Relaxed crystal structures

LiAsSeS (Cc), relaxed in r2SCAN:
{"group": "Cc", "cell": {"a": 12.232, "b": 5.447, "c": 5.497, "beta": 112.96}, "sites": [["Li", "4a", 0, 0.2382, 0], ["As", "4a", 0.2101, 0.2746, 0.6817], ["Se", "4a", 0.255, 0.2708, 0.2805], ["S", "4a", 0.0167, 0.2602, 0.528]]}

LiRhS2 (R-3m), relaxed in r2SCAN:
{"group": "R-3m", "cell": {"a": 3.556, "c": 17.419}, "sites": [["Li", "3a", 0, 0, 0], ["Rh", "3b", 0, 0, 0.5], ["S", "6c", 0, 0, 0.2374]]}

LiRhS2 (P-3m1), relaxed in r2SCAN:
{"group": "P-3m1", "cell": {"a": 3.562, "c": 5.718}, "sites": [["Li", "1b", 0, 0, 0.5], ["Rh", "1a", 0, 0, 0], ["S", "2d", "1/3", "2/3", 0.2141]]}

LiCoS2 (P-3m1), relaxed in r2SCAN:
{"group": "P-3m1", "cell": {"a": 3.383, "c": 5.723}, "sites": [["Li", "1b", 0, 0, 0.5], ["Co", "1a", 0, 0, 0], ["S", "2d", "1/3", "2/3", 0.2052]]}

LiIrS2 (P-3m1), relaxed in r2SCAN:
{"group": "P-3m1", "cell": {"a": 3.613, "c": 5.62}, "sites": [["Li", "1b", 0, 0, 0.5], ["Ir", "1a", 0, 0, 0], ["S", "2d", "1/3", "2/3", 0.2101]]}

Li2CoRhS4 (P-3m1), relaxed in r2SCAN:
{"group": "P-3m1", "cell": {"a": 3.47, "c": 11.487}, "sites": [["Li", "2c", 0, 0, 0.245], ["Co", "1a", 0, 0, 0], ["Rh", "1b", 0, 0, 0.5], ["S", "2d", "1/3", "2/3", 0.0999], ["S", "2d", "1/3", "2/3", 0.6107]]}

LiCoSeS (P3m1), relaxed in r2SCAN:
{"group": "P3m1", "cell": {"a": 3.474, "c": 5.901}, "sites": [["Li", "1a", 0, 0, 0.461], ["Co", "1a", 0, 0, -0.0024], ["S", "1b", "1/3", "2/3", 0.1938], ["Se", "1c", "2/3", "1/3", 0.7827]]}

NaLiCo2S4 (P-3m1), relaxed in r2SCANh:
{"group": "P-3m1", "cell": {"a": 3.393, "c": 12.125}, "sites": [["Li", "1a", 0, 0, 0], ["Na", "1b", 0, 0, 0.5], ["Co", "2c", 0, 0, 0.2364], ["S", "2d", "1/3", "2/3", 0.8609], ["S", "2d", "1/3", "2/3", 0.3331]]}

Li2CoRhS4 (P2/m), relaxed in r2SCAN:
{"group": "P2/m", "cell": {"a": 6.032, "b": 3.468, "c": 5.726, "beta": 90.24}, "sites": [["Li", "1c", 0, 0, 0.5], ["Li", "1h", 0.5, 0.5, 0.5], ["Co", "1a", 0, 0, 0], ["Rh", "1e", 0.5, 0.5, 0], ["S", "2m", 0.3233, 0, 0.2127], ["S", "2n", 0.8432, 0.5, 0.2066]]}

LiRhSeS (P3m1), relaxed in r2SCANh:
{"group": "P3m1", "cell": {"a": 3.636, "c": 5.883}, "sites": [["Li", "1a", 0, 0, 0.463], ["Rh", "1a", 0, 0, -0.005], ["S", "1b", "1/3", "2/3", 0.2017], ["Se", "1c", "2/3", "1/3", 0.7736]]}

Li2Rh2Se3S (P3m1), relaxed in r2SCANh:
{"group": "P3m1", "cell": {"a": 3.686, "c": 11.814}, "sites": [["Li", "1a", 0, 0, 0.2279], ["Li", "1a", 0, 0, 0.7371], ["Rh", "1a", 0, 0, -0.0057], ["Rh", "1a", 0, 0, 0.4857], ["S", "1b", "1/3", "2/3", 0.0948], ["Se", "1c", "2/3", "1/3", 0.376], ["Se", "1b", "1/3", "2/3", 0.5964], ["Se", "1c", "2/3", "1/3", 0.886]]}

LiRhSeS (P-3m1), relaxed in r2SCANh:
{"group": "P-3m1", "cell": {"a": 3.638, "c": 11.722}, "sites": [["Li", "1a", 0, 0, 0], ["Li", "1b", 0, 0, 0.5], ["Rh", "2c", 0, 0, 0.2403], ["S", "2d", "1/3", "2/3", 0.862], ["Se", "2d", "1/3", "2/3", 0.3522]]}

LiRhSeS (P3m1), relaxed in r2SCAN:
{"group": "P3m1", "cell": {"a": 3.651, "c": 5.866}, "sites": [["Li", "1a", 0, 0, 0.468], ["Rh", "1a", 0, 0, -0.0003], ["S", "1b", "1/3", "2/3", 0.2066], ["Se", "1c", "2/3", "1/3", 0.7774]]}
